Relaxed structures from a DFT study of Cl substituting for Ir at the metastable form of the coincidence interface of IrAl(110) with O-terminated α-quartz SiO2(0001)

They can include metastable forms and reference structures, such as a clean host or a free molecule. Learned potentials proposed many of the starting structures, and made any amorphous part.

A slab (Al63Ir63O72Si30), relaxed in r2SCAN with the first 38 atoms held:
228
Lattice="0 8.4671 0 -14.9678 0 0 0 0 36.99" pbc="T T F"
Si -12.256 1.557 15.006
Si -9.775 5.786 15.06
Si -14.774 5.717 15.226
Si -7.332 1.705 15.258
Si -2.222 1.683 15.301
Si -4.748 5.97 15.283
O -13.635 0.93 15.491
O -1.036 4.882 15.821
O -11.019 5.281 15.92
O -5.954 1.797 16.132
O -8.52 5.962 16.1
O -3.39 6.124 16.163
O -8.517 1.455 16.341
O -11.308 1.643 16.339
O -3.344 1.231 16.429
O -0.981 1.627 16.401
O -5.862 5.511 16.428
O -13.757 5.891 16.5
Al -14.227 0.885 17.113
Al -2.142 5.131 17.144
Al -4.931 0.855 17.307
Al -7.631 5.021 17.32
Al -10.831 0.613 17.726
Al -10.921 5.033 17.654
Al -1.972 0.691 17.846
Al -7.91 0.736 17.88
Al -13.835 4.81 17.919
Ir -12.252 2.88 18.032
Al -4.904 4.964 17.968
Ir -9.26 7.102 18.038
Ir -6.34 2.924 18.108
Ir -0.523 2.973 18.095
Ir -9.247 3.054 18.079
Ir -3.344 3.057 18.126
Ir -12.515 7.248 18.087
Ir -3.443 7.165 18.106
Ir -0.326 7.245 18.101
Ir -6.288 7.28 18.102
O -8.825 2.951 6.509
O -11.395 7.23 6.537
O -6.111 7.23 6.503
O -13.982 2.893 6.641
O -3.603 3.051 6.625
O -1.387 7.303 6.615
O -4.645 2.228 7.544
O -7.115 6.482 7.523
O -9.701 2.216 7.649
O -12.217 6.388 7.644
O -2.301 6.431 7.619
O -14.851 2.111 7.751
Si -8.73 3.463 8.04
Si -6.169 7.696 8.05
Si -11.308 7.661 8.093
Si -13.902 3.359 8.188
Si -3.755 3.426 8.19
Si -1.389 7.649 8.195
O -6.808 0.615 8.499
O -9.348 4.848 8.513
O -12.016 0.505 8.65
O -14.562 4.718 8.694
O -4.458 4.768 8.684
O -2.092 0.486 8.781
O -7.458 3.129 8.976
O -9.997 7.358 8.988
O -12.626 3.031 9.115
O -5.002 7.326 9.101
O -0.151 7.266 9.154
O -2.624 3.029 9.271
Si -6.964 1.738 9.639
Si -9.469 5.978 9.653
Si -12.074 1.657 9.775
Si -14.565 5.891 9.799
Si -4.511 5.943 9.78
Si -2.115 1.63 9.91
O -10.606 1.928 10.39
O -5.558 2.005 10.402
O -13.08 6.162 10.366
O -8.037 6.237 10.365
O -3.055 6.184 10.44
O -0.653 1.862 10.549
O -8.055 1.227 10.711
O -10.541 5.471 10.752
O -13.096 1.182 10.942
O -0.589 5.446 11.011
O -5.551 5.532 10.951
O -3.149 1.18 11.08
Si -9.486 1.392 11.429
Si -11.979 5.677 11.451
Si -7.046 5.705 11.531
Si -4.632 1.499 11.631
Si -2.056 5.718 11.626
Si -14.518 1.445 11.66
O -9.902 8.417 12.016
O -12.435 4.271 12.088
O -7.54 4.275 12.091
O -5.275 0.185 12.309
O -2.621 4.382 12.341
O -0.018 0.108 12.434
O -9.354 2.455 12.636
O -11.879 6.801 12.604
O -14.398 2.651 12.725
O -2 6.883 12.741
O -4.548 2.645 12.77
O -7.027 6.761 12.762
Si -10.858 7.892 13.214
Si -13.341 3.73 13.31
Si -8.477 3.651 13.253
Si -6.182 7.95 13.445
Si -3.588 3.737 13.456
Si -1.029 7.92 13.506
O -11.647 0.684 13.802
O -9.444 4.783 13.838
O -14.136 4.961 13.962
O -7.189 0.518 14.16
O -1.987 0.581 14.169
O -4.54 4.838 14.159
O -12.412 3.055 14.428
O -9.993 7.245 14.399
O -7.553 3.094 14.463
O -2.668 3.042 14.599
O -5.19 7.35 14.589
O -0.245 7.177 14.692
Ir -9.373 0.669 20.046
Al -13.834 2.77 19.975
Al -10.836 2.797 20.021
Ir -12.357 4.908 20.047
Al -10.864 7.021 19.961
Al -1.87 7.025 20.03
Ir -12.337 0.679 20.074
Ir -6.379 0.694 20.108
Ir -3.387 0.687 20.082
Ir -0.399 0.718 20.085
Al -7.86 2.808 20.062
Al -4.872 2.786 20.081
Al -1.898 2.819 20.114
Ir -9.377 4.924 20.076
Ir -6.382 4.922 20.093
Ir -3.371 4.941 20.133
Ir -0.375 4.914 20.073
Al -13.87 7.046 20.099
Al -7.861 7.016 20.058
Al -4.878 7.048 20.111
Al -13.843 0.694 22.127
Al -10.877 0.682 22.126
Al -7.869 0.684 22.142
Al -1.89 0.691 22.133
Al -13.862 4.916 22.121
Al -10.855 4.922 22.127
Al -7.888 4.924 22.146
Al -4.88 0.687 22.166
Ir -12.355 2.807 22.167
Ir -9.368 2.785 22.174
Ir -6.376 2.803 22.206
Ir -3.391 2.803 22.208
Ir -0.375 2.796 22.186
Al -4.882 4.926 22.154
Al -1.866 4.927 22.162
Ir -12.353 7.018 22.174
Ir -9.379 7.041 22.18
Ir -6.38 7.029 22.204
Ir -3.372 7.036 22.212
Ir -0.39 7.044 22.185
Ir -12.358 0.676 24.259
Ir -9.371 0.678 24.26
Ir -6.374 0.67 24.288
Ir -3.381 0.68 24.281
Ir -0.383 0.685 24.255
Al -13.845 2.799 24.291
Al -10.858 2.797 24.288
Al -7.87 2.797 24.285
Al -4.892 2.795 24.325
Al -1.884 2.797 24.28
Ir -12.363 4.91 24.262
Ir -9.368 4.913 24.263
Ir -6.372 4.919 24.286
Ir -3.378 4.91 24.29
Ir -0.378 4.906 24.267
Al -13.854 7.029 24.287
Al -10.884 7.031 24.31
Al -7.881 7.035 24.3
Al -4.871 7.035 24.309
Al -1.861 7.033 24.314
Ir -0.416 2.802 26.346
Al -13.886 0.679 26.368
Al -10.828 0.679 26.393
Al -7.882 0.677 26.408
Al -1.872 0.674 26.389
Ir -12.337 2.78 26.361
Ir -9.334 2.797 26.372
Ir -6.399 2.791 26.389
Ir -3.378 2.768 26.382
Al -13.861 4.915 26.415
Al -10.872 4.918 26.373
Al -7.864 4.927 26.397
Al -4.848 4.913 26.411
Al -1.891 4.925 26.396
Ir -12.392 7.033 26.397
Ir -9.378 7.041 26.364
Ir -6.359 7.048 26.385
Ir -0.376 7.025 26.373
Ir -3.365 7.059 26.379
Al -4.877 0.687 26.456
Ir -12.352 0.682 28.363
Ir -0.381 0.723 28.414
Ir -12.347 4.872 28.412
Ir -3.332 4.921 28.416
Ir -0.41 4.871 28.434
Ir -9.345 5.035 28.405
Ir -6.38 4.974 28.416
Ir -9.393 0.591 28.507
Ir -6.385 0.638 28.505
Ir -3.346 0.676 28.512
Al -13.945 2.791 28.498
Al -4.926 2.873 28.548
Al -10.705 2.892 28.6
Al -10.999 6.993 28.626
Al -4.834 6.969 28.561
Al -7.859 7.062 28.636
Al -1.874 2.793 28.674
Al -1.742 7.034 28.694
Ir -7.89 2.779 28.822
Ir -13.884 7.027 29.112
Al -13.812 0.677 30.418
Al -4.875 0.666 30.361
Al -10.845 0.958 30.424
Ir -12.474 2.758 30.419
Al -7.886 4.574 30.357
Al -13.777 4.972 30.433
